Relaxed structures: P-3m1 MgO2H2(0001) on P63mc CdS(0001)A

7 cells of MgO2H2(0001) on 4 of CdS(0001)A, with [41-50] along [11-20]; the film is strained by +0.5% and +0.5% in the plane and +0.0% along its normal. The learned potential PET-MAD placed the film on the substrate, for up to three pairs of terminations. DFT then relaxed up to 6 Å on each side of the interface, with the rest of the substrate held and the rest of the film rigid, and the same atoms of each slab alone.

The interface (28 Cd, 56 H, 28 Mg, 56 O and 28 S atoms), relaxed in r2SCAN+rVV10:
196
Lattice="8.2985 0 0 -4.1492 7.1867 0 0 0 56" pbc="T T F"
Cd -0.046 2.396 7.229
S 4.141 4.8 8.175
S 1.917 1.288 8.528
S 6.326 1.283 8.52
S -0.015 4.651 8.52
Cd 4.116 2.537 9.191
Cd 2.183 5.931 9.193
Cd -2.21 5.95 9.201
Cd -0.032 2.422 9.929
S 4.149 2.393 11.801
S -2.072 5.99 11.807
S 2.071 5.99 11.804
S 0.004 2.391 12.301
Cd 2.075 1.198 12.725
Cd 6.224 1.198 12.725
Cd 0 4.791 12.725
Cd 4.149 4.791 12.725
S 2.075 1.198 15.265
S 6.224 1.198 15.265
S 0 4.791 15.265
S 4.149 4.791 15.265
Cd 0 2.396 16.105
Cd 4.149 2.396 16.105
Cd -2.075 5.989 16.105
Cd 2.075 5.989 16.105
S 0 2.396 18.646
S 4.149 2.396 18.646
S -2.075 5.989 18.646
S 2.075 5.989 18.646
Cd 2.075 1.198 19.485
Cd 6.224 1.198 19.485
Cd 0 4.791 19.485
Cd 4.149 4.791 19.485
S 2.075 1.198 22.026
S 6.224 1.198 22.026
S 0 4.791 22.026
S 4.149 4.791 22.026
Cd 0 2.396 22.866
Cd 4.149 2.396 22.866
Cd -2.075 5.989 22.866
Cd 2.075 5.989 22.866
S -0.023 2.385 25.419
S 4.149 2.41 25.419
S -2.068 5.973 25.421
S 2.07 5.986 25.368
Cd 2.069 1.196 26.224
Cd 6.199 1.159 26.275
Cd 0.032 4.792 26.268
Cd 4.116 4.818 26.278
S 6.178 0.979 28.806
S 2.075 1.192 28.803
S 0.207 4.847 28.801
S 3.982 4.932 28.809
Cd -0.154 2.432 29.113
Cd 4.269 2.501 29.135
Cd -2.037 5.823 29.096
H 3.962 0.56 30.979
H 6.613 1.569 31.019
H 1.718 2.992 30.974
H 4.39 4.271 31.014
H -0.497 4.869 31.01
H 2.133 5.956 30.995
H -3.422 7.114 30.982
O 3.941 0.816 31.903
O 6.896 1.842 31.897
O 1.528 2.899 31.91
O 4.487 3.887 31.891
O -0.834 4.95 31.907
O -3.221 6.958 31.907
O 2.131 5.958 31.956
Mg 0.354 1.498 32.932
Mg 3.309 2.537 32.922
Mg -2.017 3.561 32.883
Mg -1.418 6.645 32.927
Mg 5.696 0.47 32.992
Mg 0.949 4.598 32.983
Mg 3.896 5.613 32.986
O 7.473 0.142 34.022
O 2.134 1.164 33.96
O 5.085 2.207 33.958
O -0.247 3.203 33.963
O 2.723 4.236 34.016
O -2.598 5.274 33.961
O 0.347 6.302 34.022
H 2.142 1.166 34.921
H 5.06 2.265 34.917
H -0.284 3.157 34.922
H -2.543 5.27 34.92
H 7.491 0.144 34.983
H 2.719 4.215 34.977
H 0.328 6.311 34.983
H 3.923 0.835 35.571
H 6.831 1.823 35.572
H 1.519 2.876 35.571
H 4.5 3.953 35.572
H -0.796 4.904 35.572
H 2.127 5.954 35.57
H -3.196 6.973 35.571
O 3.908 0.823 36.532
O 6.872 1.85 36.532
O 1.537 2.876 36.532
O 4.501 3.903 36.532
O -0.834 4.93 36.532
O 2.13 5.956 36.532
O -3.205 6.983 36.532
Mg 5.687 0.48 37.566
Mg 0.352 1.507 37.566
Mg 3.316 2.533 37.566
Mg -2.019 3.56 37.566
Mg 0.945 4.587 37.566
Mg 3.908 5.614 37.566
Mg -1.426 6.64 37.566
O 7.465 0.137 38.601
O 2.13 1.163 38.601
O 5.094 2.19 38.601
O -0.241 3.217 38.601
O 2.723 4.244 38.601
O -2.612 5.27 38.601
O 0.352 6.297 38.601
H 7.466 0.137 39.566
H 2.131 1.164 39.566
H 5.095 2.191 39.566
H -0.24 3.217 39.566
H 2.724 4.244 39.566
H -2.611 5.271 39.566
H 0.353 6.297 39.566
H 3.909 0.823 40.142
H 6.873 1.85 40.142
H 1.538 2.877 40.142
H 4.502 3.903 40.142
H -0.833 4.93 40.142
H 2.131 5.957 40.142
H -3.204 6.983 40.142
O 3.908 0.823 41.107
O 6.872 1.85 41.107
O 1.537 2.876 41.107
O 4.501 3.903 41.107
O -0.834 4.93 41.107
O 2.13 5.956 41.107
O -3.205 6.983 41.107
Mg 5.687 0.48 42.141
Mg 0.352 1.507 42.141
Mg 3.316 2.533 42.141
Mg -2.019 3.56 42.141
Mg 0.945 4.587 42.141
Mg 3.908 5.614 42.141
Mg -1.426 6.64 42.141
O 7.465 0.137 43.176
O 2.13 1.163 43.176
O 5.094 2.19 43.176
O -0.241 3.217 43.176
O 2.723 4.244 43.176
O -2.612 5.27 43.176
O 0.352 6.297 43.176
H 7.466 0.137 44.141
H 2.131 1.164 44.141
H 5.095 2.191 44.141
H -0.24 3.217 44.141
H 2.724 4.244 44.141
H -2.611 5.271 44.141
H 0.353 6.297 44.141
H 3.911 0.824 44.763
H 6.875 1.851 44.763
H 1.54 2.877 44.763
H 4.504 3.904 44.763
H -0.831 4.931 44.763
H 2.133 5.957 44.763
H -3.202 6.984 44.763
O 3.913 0.827 45.722
O 6.877 1.854 45.722
O 1.543 2.881 45.722
O 4.506 3.907 45.722
O -0.829 4.934 45.722
O 2.135 5.961 45.722
O -3.2 6.987 45.722
Mg 5.69 0.483 46.765
Mg 0.355 1.51 46.765
Mg 3.319 2.537 46.765
Mg -2.016 3.563 46.765
Mg 0.948 4.59 46.765
Mg 3.912 5.617 46.765
Mg -1.423 6.643 46.765
O 7.468 0.141 47.785
O 2.133 1.167 47.785
O 5.097 2.194 47.785
O -0.238 3.221 47.785
O 2.726 4.247 47.785
O -2.609 5.274 47.785
O 0.355 6.301 47.785
H 7.478 0.143 48.74
H 2.144 1.17 48.74
H 5.107 2.197 48.74
H -0.227 3.223 48.74
H 2.737 4.25 48.74
H -2.598 5.277 48.74
H 0.366 6.303 48.74

The strained slab of P-3m1 MgO2H2(0001) alone (56 H, 28 Mg and 56 O atoms), relaxed in r2SCAN+rVV10:
140
Lattice="8.2985 0 0 -4.1492 7.1867 0 0 0 32" pbc="T T F"
H 3.911 0.818 7.11
H 6.872 1.843 7.11
H 1.538 2.872 7.11
H 4.502 3.9 7.11
H -0.83 4.924 7.11
H 2.131 5.951 7.111
H -3.203 6.977 7.11
O 3.908 0.82 8.066
O 6.871 1.846 8.066
O 1.536 2.874 8.066
O 4.5 3.901 8.066
O -0.834 4.927 8.066
O 2.129 5.954 8.067
O -3.205 6.98 8.066
Mg 5.686 0.478 9.095
Mg 0.351 1.505 9.094
Mg 3.315 2.531 9.094
Mg -2.02 3.558 9.094
Mg 0.944 4.585 9.095
Mg 3.908 5.612 9.095
Mg -1.427 6.638 9.094
O 7.464 0.136 10.133
O 2.129 1.163 10.132
O 5.093 2.19 10.133
O -0.242 3.215 10.133
O 2.722 4.242 10.133
O -2.612 5.269 10.133
O 0.351 6.296 10.133
H 7.464 0.136 11.094
H 2.128 1.163 11.094
H 5.089 2.193 11.094
H -0.246 3.212 11.094
H 2.72 4.241 11.094
H -2.611 5.269 11.094
H 0.349 6.297 11.094
H 3.905 0.822 11.717
H 6.865 1.846 11.717
H 1.532 2.875 11.717
H 4.497 3.905 11.717
H -0.835 4.926 11.717
H 2.127 5.955 11.717
H -3.207 6.981 11.717
O 3.904 0.822 12.678
O 6.868 1.849 12.678
O 1.533 2.876 12.678
O 4.497 3.902 12.678
O -0.838 4.929 12.678
O 2.126 5.956 12.678
O -3.209 6.982 12.678
Mg 5.682 0.479 13.712
Mg 0.348 1.506 13.712
Mg 3.311 2.533 13.712
Mg -2.023 3.559 13.712
Mg 0.94 4.586 13.712
Mg 3.904 5.613 13.712
Mg -1.431 6.639 13.712
O 7.46 0.136 14.747
O 2.126 1.163 14.747
O 5.089 2.189 14.747
O -0.245 3.216 14.747
O 2.718 4.243 14.747
O -2.616 5.269 14.747
O 0.347 6.296 14.747
H 7.462 0.137 15.712
H 2.127 1.163 15.712
H 5.09 2.19 15.712
H -0.244 3.217 15.712
H 2.72 4.243 15.712
H -2.615 5.27 15.712
H 0.349 6.297 15.712
H 3.905 0.822 16.288
H 6.868 1.849 16.288
H 1.534 2.876 16.288
H 4.497 3.902 16.288
H -0.837 4.929 16.288
H 2.126 5.956 16.288
H -3.208 6.983 16.288
O 3.904 0.822 17.253
O 6.868 1.849 17.253
O 1.533 2.876 17.253
O 4.497 3.902 17.253
O -0.838 4.929 17.253
O 2.126 5.956 17.253
O -3.209 6.982 17.253
Mg 5.682 0.479 18.287
Mg 0.348 1.506 18.287
Mg 3.311 2.533 18.287
Mg -2.023 3.559 18.287
Mg 0.94 4.586 18.287
Mg 3.904 5.613 18.287
Mg -1.431 6.639 18.287
O 7.46 0.136 19.322
O 2.126 1.163 19.322
O 5.089 2.189 19.322
O -0.245 3.216 19.322
O 2.718 4.243 19.322
O -2.616 5.269 19.322
O 0.347 6.296 19.322
H 7.462 0.137 20.287
H 2.127 1.163 20.287
H 5.09 2.19 20.287
H -0.244 3.217 20.287
H 2.72 4.243 20.287
H -2.615 5.27 20.287
H 0.349 6.297 20.287
H 3.907 0.823 20.909
H 6.871 1.85 20.909
H 1.536 2.877 20.909
H 4.5 3.903 20.909
H -0.835 4.93 20.909
H 2.129 5.957 20.909
H -3.206 6.983 20.909
O 3.909 0.827 21.868
O 6.873 1.853 21.868
O 1.538 2.88 21.868
O 4.502 3.907 21.868
O -0.833 4.933 21.868
O 2.131 5.96 21.868
O -3.204 6.987 21.868
Mg 5.686 0.483 22.911
Mg 0.351 1.51 22.911
Mg 3.315 2.536 22.911
Mg -2.02 3.563 22.911
Mg 0.944 4.59 22.911
Mg 3.907 5.616 22.911
Mg -1.427 6.643 22.911
O 7.464 0.14 23.931
O 2.129 1.167 23.931
O 5.093 2.193 23.931
O -0.242 3.22 23.931
O 2.722 4.247 23.931
O -2.613 5.273 23.931
O 0.351 6.3 23.931
H 7.474 0.143 24.886
H 2.14 1.169 24.886
H 5.103 2.196 24.886
H -0.232 3.223 24.886
H 2.732 4.249 24.886
H -2.603 5.276 24.886
H 0.361 6.303 24.886

The interface (28 Cd, 56 H, 28 Mg, 56 O and 28 S atoms), relaxed in r2SCAN+rVV10:
196
Lattice="8.2985 0 0 -4.1492 7.1867 0 0 0 56" pbc="T T F"
S 2.058 1.144 6.738
S -0.062 4.819 6.74
S 4.183 4.824 6.742
Cd 0.375 2.621 7.722
Cd 3.745 2.622 7.718
Cd 2.059 5.546 7.718
Cd -2.087 5.992 7.699
S -0.014 2.397 10.212
S 4.146 2.396 10.21
S 2.067 5.999 10.209
S -2.083 5.993 10.263
Cd 2.066 1.191 11.045
Cd 6.214 1.201 11.045
Cd -0.017 4.802 11.045
Cd 4.15 4.799 11.044
S 2.075 1.198 13.586
S 6.224 1.198 13.586
S 0 4.791 13.586
S 4.149 4.791 13.586
Cd 0 2.396 14.426
Cd 4.149 2.396 14.426
Cd -2.075 5.989 14.426
Cd 2.075 5.989 14.426
S 0 2.396 16.966
S 4.149 2.396 16.966
S -2.075 5.989 16.966
S 2.075 5.989 16.966
Cd 2.075 1.198 17.806
Cd 6.224 1.198 17.806
Cd 0 4.791 17.806
Cd 4.149 4.791 17.806
S 2.075 1.198 20.347
S 6.224 1.198 20.347
S 0 4.791 20.347
S 4.149 4.791 20.347
Cd 0 2.396 21.186
Cd 4.149 2.396 21.186
Cd -2.075 5.989 21.186
Cd 2.075 5.989 21.186
S 0 2.396 23.727
S 4.149 2.396 23.727
S -2.075 5.989 23.727
S 2.075 5.989 23.727
Cd 2.073 1.225 24.474
Cd 0.021 4.779 24.466
Cd 4.125 4.779 24.471
Cd 6.223 1.2 24.853
S 2.091 1.207 26.981
S 0.026 4.783 26.973
S 4.159 4.797 26.977
Cd -2.051 5.989 27.181
S 6.238 1.205 27.564
Cd 2.09 5.775 28.147
Cd 0.214 2.507 28.162
Cd 3.977 2.514 28.153
S 2.098 3.604 29.575
H 6.313 1.236 31.442
H 3.301 0.275 31.472
H 1.106 2.413 31.518
H 3.741 3.339 31.511
H -1.312 4.332 31.473
H 1.619 5.15 31.517
H 4.507 6.311 31.473
O 3.338 0.224 32.426
O 6.311 1.24 32.399
O -1.382 4.324 32.427
O 4.529 6.363 32.427
O 0.982 2.277 32.458
O 3.924 3.298 32.45
O 1.572 5.334 32.456
Mg -0.208 0.901 33.433
Mg 5.714 2.953 33.426
Mg 0.976 7.056 33.43
Mg 2.75 1.931 33.495
Mg 0.388 3.978 33.499
Mg 3.344 5.001 33.494
Mg -1.988 6.032 33.453
O 1.561 0.549 34.498
O 4.542 1.579 34.486
O -0.814 2.604 34.489
O 5.135 4.659 34.494
O -0.212 5.701 34.498
O 2.753 6.728 34.488
O 2.162 3.637 34.552
H 4.566 1.579 35.447
H -0.834 2.591 35.45
H 2.743 6.741 35.449
H 1.521 0.528 35.458
H 2.163 3.633 35.513
H 5.176 4.631 35.454
H -0.207 5.755 35.458
H 3.321 0.251 36.084
H 6.312 1.237 36.083
H 0.971 2.269 36.083
H 3.938 3.298 36.082
H -1.353 4.333 36.084
H 1.567 5.342 36.083
H 4.519 6.337 36.083
O 3.347 0.216 37.044
O 6.31 1.243 37.044
O 0.976 2.269 37.044
O 3.939 3.296 37.044
O -1.395 4.323 37.044
O 1.568 5.349 37.044
O 4.532 6.376 37.044
Mg -0.21 0.9 38.078
Mg 2.754 1.927 38.078
Mg 5.718 2.953 38.078
Mg 0.383 3.98 38.078
Mg 3.347 5.007 38.078
Mg -1.988 6.033 38.078
Mg 0.976 7.06 38.078
O 1.568 0.557 39.113
O 4.532 1.583 39.113
O -0.803 2.61 39.113
O 2.161 3.637 39.113
O 5.125 4.663 39.113
O -0.21 5.69 39.113
O 2.753 6.717 39.113
H 1.569 0.557 40.078
H 4.533 1.584 40.078
H -0.802 2.61 40.078
H 2.162 3.637 40.078
H 5.126 4.664 40.078
H -0.209 5.69 40.078
H 2.755 6.717 40.078
H 3.347 0.216 40.654
H 6.311 1.243 40.654
H 0.976 2.27 40.654
H 3.94 3.296 40.654
H -1.395 4.323 40.654
H 1.569 5.35 40.654
H 4.533 6.376 40.654
O 3.347 0.216 41.619
O 6.31 1.243 41.619
O 0.976 2.269 41.619
O 3.939 3.296 41.619
O -1.395 4.323 41.619
O 1.568 5.349 41.619
O 4.532 6.376 41.619
Mg -0.21 0.9 42.653
Mg 2.754 1.927 42.653
Mg 5.718 2.953 42.653
Mg 0.383 3.98 42.653
Mg 3.347 5.007 42.653
Mg -1.988 6.033 42.653
Mg 0.976 7.06 42.653
O 1.568 0.557 43.688
O 4.532 1.583 43.688
O -0.803 2.61 43.688
O 2.161 3.637 43.688
O 5.125 4.663 43.688
O -0.21 5.69 43.688
O 2.753 6.717 43.688
H 1.569 0.557 44.653
H 4.533 1.584 44.653
H -0.802 2.61 44.653
H 2.162 3.637 44.653
H 5.126 4.664 44.653
H -0.209 5.69 44.653
H 2.755 6.717 44.653
H 3.349 0.217 45.276
H 6.313 1.244 45.276
H 0.978 2.271 45.276
H 3.942 3.297 45.276
H -1.393 4.324 45.276
H 1.571 5.351 45.276
H 4.535 6.377 45.276
O 3.352 0.221 46.235
O 6.315 1.247 46.235
O 0.981 2.274 46.235
O 3.944 3.3 46.235
O -1.39 4.327 46.235
O 1.573 5.354 46.235
O 4.537 6.38 46.235
Mg -0.207 0.903 47.277
Mg 2.757 1.93 47.277
Mg 5.721 2.956 47.277
Mg 0.386 3.983 47.277
Mg 3.35 5.01 47.277
Mg -1.985 6.037 47.277
Mg 0.979 7.063 47.277
O 1.571 0.56 48.297
O 4.535 1.587 48.297
O -0.799 2.614 48.297
O 2.164 3.64 48.297
O 5.128 4.667 48.297
O -0.207 5.694 48.297
O 2.757 6.72 48.297
H 1.582 0.563 49.252
H 4.546 1.59 49.252
H -0.789 2.616 49.252
H 2.175 3.643 49.252
H 5.138 4.67 49.252
H -0.196 5.696 49.252
H 2.767 6.723 49.252
